Relaxed structures: amorphous W30Ni25P25Ta20

A learned potential made each cell by melting and quenching, and DFT then relaxed it at 0 K.

A cell of the glass, with its volume free (Ni24P24Ta20W29), relaxed in r2SCAN:
97
Lattice="11.1413 0 0 0 11.1413 0 0 0 11.1413" pbc="T T T"
W 5.931 7.54 0.338
Ni 6.676 10.18 0.318
Ni 3.196 4.48 0.445
Ni 4.035 9.157 0.477
W 4.554 0.444 0.584
Ta 10.82 4.48 0.781
P 3.592 6.672 0.767
Ni 4.956 2.938 0.985
Ni 8.392 8.377 1.04
W 1.568 8.358 1.103
P 0.396 0.12 1.171
Ta 1.888 2.128 1.249
Ni 10.185 1.913 1.288
P 8.617 10.498 1.266
P 6.857 3.869 1.577
Ta 7.161 1.382 1.847
Ta 8.353 5.868 1.804
P 10.942 6.727 2.134
Ni 1.92 5.926 2.214
W 2.688 10.618 2.235
Ta 5.137 5.387 2.405
W 10.693 9.276 2.466
P 3.294 3.636 2.552
P 6.509 7.429 2.631
Ni 8.874 3.466 2.749
Ta 5.865 9.928 2.692
P 0.056 3.071 2.864
Ta 3.72 8.019 2.886
W 4.4 1.409 3.047
W 0.169 0.616 3.552
W 8.69 10.741 3.631
Ni 6.517 3.276 3.749
W 8.508 7.864 3.875
W 10.409 5.232 3.955
P 8.376 1.928 4.221
Ni 3.071 5.087 4.189
Ni 1.876 2.805 4.28
Ta 1.084 7.249 4.29
P 2.487 0.673 4.386
Ni 6.382 0.782 4.456
Ni 1.792 9.703 4.526
W 7.753 5.389 4.791
P 5.253 4.883 4.854
W 5.683 7.416 4.872
Ni 10.431 2.771 4.965
Ta 4.462 10.45 5.191
P 3.319 8.235 5.278
Ta 10.54 9.389 5.427
P 1.226 4.667 5.473
W 7.197 9.574 5.527
P 9.971 6.963 5.658
W 0.725 0.847 6.103
Ni 7.277 2.168 6.117
W 9.301 0.61 6.169
P 5.196 1.586 6.248
Ni 3.068 1.529 6.331
Ni 4.038 3.719 6.267
Ta 2.991 6.101 6.582
P 7.604 4.13 6.799
W 7.8 7.384 6.855
Ta 9.926 4.895 6.994
W 1.756 8.301 7.116
Ta 5.698 5.678 7.234
W 4.841 8.686 7.192
P 10.511 2.526 7.305
P 8.8 9.607 7.401
W 6.731 0.013 7.684
W 1.585 3.432 7.683
W 10.277 7.738 8.107
W 4.262 0.202 8.248
W 5.811 2.966 8.202
Ta 0.222 10.31 8.172
P 1.95 1.082 8.332
W 8.47 2.305 8.542
P 3.828 4.505 8.474
Ta 0.985 5.943 8.65
Ni 7.772 4.835 8.8
Ni 9.156 11.129 8.844
P 3.129 9.262 8.887
P 6.397 7.276 9.015
Ta 3.852 6.953 9.432
P 9.763 5.237 9.581
Ni 5.433 9.39 9.589
Ni 1.276 8.369 9.722
W 8.036 8.953 9.663
Ta 3.584 2.38 9.896
Ta 11.011 1.713 9.961
W 6.382 1.249 10.059
P 1.431 3.82 10.268
Ta 5.724 4.884 10.422
Ni 8.006 6.427 10.512
Ta 2.102 10.833 10.525
W 10.433 9.837 10.761
Ni 8.697 0.863 10.898
W 10.379 7.253 10.928
W 8.476 3.474 10.977
Ni 1.625 6.167 10.952

A cell of the glass, with its volume free (Ni25P25Ta19W30), relaxed in r2SCAN:
99
Lattice="11.2358 0 0 0 11.2358 0 0 0 11.2358" pbc="T T T"
W 7.873 5.892 0.142
Ta 5.811 8.215 0.335
Ta 1.667 5.563 0.418
P 1.357 9.799 0.667
W 7.226 1.643 0.826
W 3.776 3.74 0.812
Ni 9.743 0.939 0.946
P 5.476 5.609 0.968
Ni 3.452 9.488 1.242
Ni 1.021 0.722 1.294
W 10.205 6.757 1.281
P 8.126 8.133 1.369
W 10.256 9.439 1.509
P 4.775 1.695 1.695
Ni 11.007 4.477 1.654
Ni 1.438 7.792 1.731
P 6.369 10.379 1.768
W 8.818 3.64 2.092
P 10.86 2.241 2.355
W 1.87 3.48 2.498
W 6.088 3.567 2.589
Ni 8.342 11.001 2.613
Ta 7.244 6.074 2.831
Ta 3.834 5.67 2.869
Ni 4.028 11.223 3.09
P 7.734 1.746 3.226
P 4.338 8.923 3.198
Ta 1.483 9.957 3.241
W 1.012 5.884 3.318
P 2.052 1.063 3.359
Ni 9.675 5.67 3.516
Ni 11.086 7.955 3.658
W 8.459 8.534 3.821
P 10.242 10.266 3.797
Ta 3.921 2.536 4.032
Ni 2.647 7.821 4.016
W 6.325 10.079 4.165
Ni 0.037 0.921 4.393
W 11.008 3.632 4.356
Ni 5.79 7.457 4.51
Ta 8.277 3.699 4.748
Ni 6.374 1.889 4.902
Ni 2.435 4.544 4.94
Ta 5.653 4.675 5.074
P 4.747 0.319 5.24
Ni 8.845 11.181 5.31
P 3.909 6.413 5.37
Ni 10.852 5.887 5.513
Ta 8.354 6.502 5.647
P 1.54 9.335 5.726
Ta 2.417 0.395 5.842
P 10.009 1.983 5.883
W 10.399 8.629 5.971
P 6.861 8.7 6.099
Ta 4.147 9.099 6.161
P 2.541 2.825 6.296
W 1.706 6.931 6.26
W 6.573 11.153 6.716
P 7.242 4.597 6.938
Ni 8.135 1.834 6.997
W 4.813 2.191 6.976
Ta 11.08 11.175 6.974
W 0.992 4.43 7.208
W 9.613 4.165 7.272
Ta 5.784 6.755 7.258
W 3.665 4.799 7.435
Ni 8.342 8.197 7.584
W 10.533 6.711 7.901
P 3.546 7.459 8
Ta 1.921 9.446 8.322
W 8.678 10.678 8.28
Ta 1.826 1.5 8.425
P 10.545 9.091 8.388
W 4.117 11.083 8.385
Ni 8.165 5.933 8.589
P 11.097 2.989 8.767
Ni 7.517 3.561 8.821
P 5.269 3.562 8.9
Ta 6.263 9.416 8.869
W 1.726 6.296 8.961
W 6.478 1.172 9.158
W 9.179 1.677 9.6
P 6.495 6.978 9.572
Ni 2.294 3.885 9.707
Ni 4.009 2.022 9.79
W 4.271 5.703 9.866
W 10.327 5.13 10.148
Ta 8.919 8.103 10.087
P 3.995 9.456 10.176
Ta 10.922 10.795 10.177
W 0.347 7.946 10.54
Ni 2.456 11.211 10.512
Ni 2.951 7.715 10.84
P 8.306 3.552 10.942
Ni 6.093 3.811 10.866
W 0.002 2.701 11.098
Ta 8.038 10.54 11.077
W 5.166 0.053 11.175
P 2.268 2.081 11.171

A cell of the glass, with its volume free (Ni24P24Ta20W29), relaxed in r2SCAN:
97
Lattice="11.1468 0 0 0 11.1468 0 0 0 11.1468" pbc="T T T"
Ni 2.126 5.254 0.136
P 1.298 3.107 0.228
P 4.795 10.795 0.218
P 2.117 7.483 0.317
Ta 2.499 0.754 0.447
P 8.018 1.516 0.352
P 4.276 4.558 0.374
Ni 9.48 6.493 0.445
Ni 0.014 1.343 0.628
Ni 9.931 3.803 0.622
P 7.966 4.835 0.634
W 5.553 1.882 0.652
P 9.405 8.871 0.659
P 5.769 7.35 0.987
Ta 7.015 9.628 1.084
Ta 0.579 9.829 1.415
W 3.877 8.977 1.488
Ni 0.568 7.06 1.669
W 3.338 3.039 1.903
Ta 9.301 0.11 2.076
W 6.021 4.903 2.054
Ni 0.85 3.885 2.21
P 10.429 5.438 2.265
Ta 3.496 6.345 2.264
P 10.39 2.333 2.514
Ta 7.979 2.793 2.552
Ni 6.682 0.476 2.702
W 4.009 0.619 2.743
Ta 9.507 8.072 2.91
Ni 6.613 7.655 3.063
P 2.338 9.876 3.125
W 1.227 0.994 3.343
P 5.519 9.707 3.262
W 8.309 5.569 3.403
P 4.258 4.499 3.667
Ni 1.109 5.888 3.703
W 5.503 2.515 3.765
Ni 0.788 8.352 3.844
P 10.607 10.213 3.917
Ta 7.911 9.924 4.309
W 2.219 3.404 4.439
W 3.52 8.142 4.397
Ta 10.609 3.852 4.535
P 7.393 1.361 4.746
P 10.488 6.565 4.81
W 9.807 1.319 4.891
Ni 5.559 -0.001 4.983
Ni 3.059 5.709 4.95
Ta 5.772 6.006 5.001
Ni 3.507 1.416 5.169
Ni 5.748 8.669 5.343
W 8.06 7.347 5.41
Ta 7.877 3.77 5.608
Ta 1.647 10.294 5.559
Ni 4.53 3.832 5.795
W 10.261 8.825 5.866
W 1.046 1.775 6.173
W 1.587 7.296 6.163
P 8.571 10.249 6.712
P 3.984 11.121 6.678
Ta 5.818 1.916 6.823
W 1.436 4.484 6.862
Ni 8.267 1.23 6.994
W 10.281 6.041 7.138
P 7.843 5.809 7.22
W 3.782 5.892 7.244
W 10.15 3.199 7.341
W 6.265 10.213 7.432
Ta 3.584 8.775 7.459
W 10.603 0.277 7.571
W 3.263 2.524 7.638
W 5.995 7.355 7.594
W 6.001 4.55 7.95
Ni 2.132 11.117 7.977
W 0.522 9.01 8.14
P 7.905 2.966 8.22
Ta 8.564 8.253 8.271
P 2.589 4.49 9.013
W 1.612 6.806 8.954
W 4.415 0.404 9.129
Ta 1.001 2.027 9.135
Ni 7.11 1.146 9.318
P 5.385 2.619 9.354
W 8.642 4.966 9.427
P 10.314 6.825 9.461
W 0.087 4.517 9.604
P 7.479 10.104 9.593
Ni 9.455 2.252 9.756
Ta 4.221 6.448 9.898
Ta 5.471 8.871 9.86
Ni 0.731 10.849 9.935
Ta 2.699 9.418 10.088
Ni 6.859 6.695 10.238
Ni 3.393 2.771 10.298
Ta 9.558 10.896 10.4
Ni 6.169 4.359 10.538
Ni 0.069 8.396 10.595

A cell of the glass, with its volume free (Ni26P26Ta20W31), relaxed in r2SCAN:
103
Lattice="11.3232 0 0 0 11.3232 0 0 0 11.3232" pbc="T T T"
W 4.339 5.515 0.069
Ta 8.829 6.247 0.182
Ta 3.608 10.732 0.403
Ni 0.863 2.47 0.477
W 7.539 2.037 0.603
Ni 1.596 8.588 0.814
Ta 10.278 9.316 0.8
P 3.826 8.067 0.861
W 11.314 6.576 1.065
W 9.94 3.95 1.441
Ta 6.276 6.761 1.419
Ni 3.143 3.771 1.52
P 2.966 1.575 1.587
P 8.041 8.605 1.586
Ni 5.895 3.947 1.67
P 1.037 4.425 1.722
Ni 5.451 1.079 1.793
W 1.175 11.045 1.813
W 10.245 1.223 1.931
W 2.474 6.412 2.001
Ta 5.558 9.576 1.994
P 7.875 4.896 2.169
Ta 8.025 11.003 2.554
P 4.488 5.275 2.809
W 9.165 6.862 3.007
W 2.841 9.066 3.095
P 10.454 10.435 3.103
W 1.177 2.479 3.16
Ta 7.773 2.564 3.201
W 0.257 8.297 3.162
Ta 4.552 2.864 3.553
Ni 4.715 7.322 3.634
Ta 3.273 0.306 3.728
P 5.939 0.618 3.746
P 10.141 3.216 3.771
Ta 0.019 5.469 3.847
W 7.184 8.31 3.888
Ni 2.536 4.718 4.12
Ta 6.636 5.34 4.3
P 1.959 7.008 4.376
W 10.142 0.992 4.721
W 5.185 9.864 4.774
W 9.316 9.405 4.906
P 1.342 1.146 5.174
Ni 9.099 4.535 5.228
Ta 0.645 10.146 5.369
W 7.67 0.626 5.477
Ni 2.913 2.623 5.464
Ni 4.876 1.149 5.575
P 7.183 3.074 5.561
P 2.998 9.255 5.608
Ni 8.5 6.924 5.832
P 6.137 7.51 5.833
Ta 0.377 3.394 5.908
Ni 5.114 3.664 5.985
W 11.249 7.767 6.32
P 2.854 4.739 6.37
P 10.686 5.499 6.438
Ni 2.639 7.191 6.426
Ni 7.242 9.476 6.365
P 5.736 11.007 6.914
Ni 9.523 11.135 6.974
W 2.838 11.315 7.041
W 4.888 5.937 7.053
W 9.083 2.565 7.196
W 0.218 1.196 7.341
W 7.253 4.772 7.251
Ni 6.341 1.933 7.379
P 4.083 2.002 7.43
Ta 4.593 8.822 7.531
W 9.31 8.775 7.64
Ni 2.229 3.115 7.853
Ni 7.018 7.637 7.928
P 1.668 8.043 8.209
Ta 1.271 5.567 8.27
Ta 9.284 6.193 8.421
W 0.398 10.092 8.37
Ta 7.315 10.713 8.743
Ta 4.844 3.858 8.815
Ni 9.282 1.128 9.127
W 4.719 0.164 9.198
P 4.225 6.607 9.192
Ni 2.851 9.634 9.242
Ta 11.285 3.114 9.251
W 2.156 0.888 9.441
Ni 6.824 1.79 9.61
P 9.72 10.172 9.644
W 8.583 3.829 9.748
W 6.613 6.059 9.764
W 11.037 7.81 9.881
P 2.593 3.296 10.031
P 10.84 5.354 10.213
Ni 2.459 7.213 10.286
W 5.201 8.706 10.27
Ta 7.904 8.505 10.352
Ni 11.171 0.471 10.68
P 1.283 10.213 10.768
P 6.364 3.899 10.854
Ni 1.614 4.948 10.969
P 9.82 2.143 11.051
W 4.582 2.162 11.061
Ni 6.306 11.196 11.198
Ni 8.752 11.263 11.244

A cell of the glass, with its volume free (Ni24P24Ta20W29), relaxed in r2SCAN:
97
Lattice="11.1447 0 0 0 11.1447 0 0 0 11.1447" pbc="T T T"
P 2.481 3.233 0.325
W 0.938 0.923 0.495
W 6.973 5.88 0.476
W 7.522 8.698 0.664
Ta 10.653 7.735 0.843
Ta 9.548 10.852 0.817
W 1.46 5.406 0.935
W 9.575 4.848 1.025
Ta 4.659 4.426 1.153
Ta 2.927 10.002 1.238
Ni 5.455 10.295 1.157
Ni 5.889 1.88 1.41
P 9.986 2.217 1.409
Ni 3.415 1.773 1.562
W 5.023 7.695 1.639
P 7.327 0.2 1.728
Ni 7.36 3.894 2.082
Ni 1.934 7.75 2.123
Ni 0.489 9.992 2.208
W 0.931 3.145 2.305
P 3.347 6.097 2.361
Ta 7.903 6.895 2.747
Ni 9.333 9.05 2.665
P 1.86 0.756 2.772
W 10.803 5.974 2.962
Ni 6.828 9.659 3.099
P 4.862 2.849 3.202
P 4.563 9.673 3.216
P 0.297 8.247 3.512
W 9.538 3.313 3.613
Ni 4.068 0.799 3.814
Ni 1.878 5.453 3.804
Ta 6.888 1.432 3.901
Ni 4.341 4.875 3.972
P 5.804 6.62 3.971
P 9.527 1.072 4.413
W 6.866 4.434 4.426
Ta 3.538 7.568 4.445
Ta 2.212 9.93 4.396
Ni 2.906 3.02 4.464
P 8.978 5.495 4.511
P 0.796 3.726 4.66
P 8.128 9.018 4.665
W 10.473 10.074 4.762
Ni 9.679 7.479 4.952
Ta 1.083 1.25 5.095
Ta 5.187 10.223 5.554
Ni 8.031 10.945 5.594
W 5.263 2.739 5.746
Ni 10.844 5.289 5.653
Ni 5.014 6.013 6.016
W 7.295 7.177 6.002
Ta 0.807 7.685 6.024
W 8.229 2.438 6.068
Ta 2.55 5.336 6.24
P 2.939 0.019 6.495
Ni 10.199 0.693 6.592
P 6.529 0.773 6.766
Ni 0.867 10.185 6.895
W 2.767 2.654 6.987
P 9.433 4.257 7.048
W 7.037 4.746 7.126
P 5.425 8.271 7.142
W 9.504 9.26 7.067
W 3.018 8.676 7.187
P 4.579 4.386 7.478
P 0.55 1.866 7.591
W 9.452 6.686 7.701
W 0.563 4.296 7.936
Ni 6.703 9.872 7.941
Ni 8.41 0.359 8.153
W 4.57 0.642 8.214
Ni 1.831 6.665 8.203
Ni 9.675 2.455 8.305
Ni 4.284 6.768 8.328
W 6.884 2.421 8.535
Ta 6.988 7.247 8.917
W 0.299 8.532 8.873
Ta 10.714 0.202 9.222
W 2.21 1.924 9.384
Ta 2.4 10.292 9.356
Ta 8.639 4.558 9.503
Ta 2.883 4.801 9.527
W 5.767 4.79 9.549
W 8.707 9.316 9.593
W 0.055 6.02 9.886
Ta 5.005 9.149 9.873
W 4.696 2.504 10.236
Ta 6.937 0.274 10.324
Ta 0.087 3.344 10.488
P 8.92 6.901 10.481
Ni 8.826 2.144 10.587
P 4.661 6.683 10.566
W 2.394 7.663 10.59
P 4.258 0.251 10.783
P 6.954 3.207 11.111
P 0.675 9.706 11.052

A cell of the glass, with its volume free (Ni26P26Ta20W31), relaxed in r2SCAN:
103
Lattice="11.352 0 0 0 11.352 0 0 0 11.352" pbc="T T T"
W 5.126 5.22 0.176
P 2.923 10.208 0.183
Ni 8.1 5.151 0.294
Ni 0.834 7.371 0.278
Ni 0.035 3.433 0.403
Ta 8.444 9.72 0.38
Ni 6.119 7.605 0.473
Ta 2.1 5.053 0.878
W 3.309 7.937 0.907
W 8.885 1.056 1.001
Ta 4.346 0.888 1.187
P 8.22 7.146 1.178
Ni 5.422 9.829 1.183
Ni 10.922 10.687 1.197
Ta 6.831 2.882 1.376
Ni 10.461 5.818 1.447
Ni 1.833 0.29 1.572
Ni 9.38 3.57 1.796
Ni 1.786 2.734 1.983
W 4.231 3.524 1.995
W 10.312 8.324 2.063
P 1.357 8.812 2.057
W 6.865 0.045 2.54
P 0.147 4.218 2.539
W 6.491 5.862 2.511
W 10.988 1.608 2.558
P 5.083 8.008 2.603
W 1.168 6.512 2.911
Ta 7.426 8.572 2.928
Ta 3.85 5.891 3.08
P 3.686 10.81 3.121
W 9.333 10.715 3.258
P 5.412 1.879 3.422
Ni 3.019 1.526 3.533
P 8.334 4.543 3.451
W 8.379 2.07 3.667
Ta 0.748 10.623 3.748
W 2.958 8.581 3.808
Ni 10.214 5.826 4.031
Ni 5.379 9.692 4.183
Ta 1.946 4.054 4.298
P 9.49 8.217 4.323
Ni 10.805 3.432 4.474
Ta 6.113 3.943 4.711
Ni 0.224 7.861 4.773
W 7.776 6.51 4.949
P 1.538 1.308 5.099
W 6.126 0.618 5.444
Ta 10.266 1.046 5.357
Ta 5.257 7.235 5.368
P 4.003 4.898 5.518
W 3.478 10.978 5.502
W 2.449 6.774 5.593
Ta 7.681 9.547 5.555
P 1.631 9.351 5.739
W 8.935 4.254 5.939
P 7.922 2.018 6.033
Ta 3.824 2.361 5.987
W 10.416 9.845 6.083
W 0.09 5.416 6.407
W 9.618 7.304 6.714
W 0.583 2.705 6.806
Ni 5.403 9.698 6.789
P 6.913 5.372 6.947
Ni 2.376 4.455 6.955
Ni 0.721 8.143 7.204
Ta 1.635 0.045 7.478
W 7.71 11.23 7.613
Ni 9.284 2.023 7.716
W 6.908 7.812 7.66
Ni 4.12 7.66 7.817
P 10.433 0.155 7.893
Ta 6.475 2.857 7.892
W 4.703 4.895 7.928
P 2.037 6.468 7.889
W 4.875 0.669 7.975
P 10.136 3.962 8.026
P 3.598 9.914 8.022
W 2.911 2.417 8.481
Ta 9.673 9.25 8.816
P 8.811 6.875 8.935
Ni 0.272 1.68 9.156
Ni 7.06 5.587 9.207
W 11.346 6.874 9.179
Ta 0.921 4.328 9.268
P 7.31 9.684 9.426
W 1.87 8.89 9.528
P 5.419 6.91 9.671
Ni 9.259 0.474 9.792
Ni 3.463 0.182 9.92
Ta 4.942 9.246 10.048
W 2.988 6.592 10.063
P 3.299 4.209 10.169
Ta 9.181 3.01 10.254
P 6.893 3.77 10.323
W 4.935 2.47 10.397
Ni 1.101 11.094 10.514
Ta 6.669 0.469 10.698
P 10.369 5.147 10.78
P 11.034 9.196 10.899
W 2.168 2.171 11.008
Ni 9.671 7.32 10.954
P 11.06 1.275 11.286
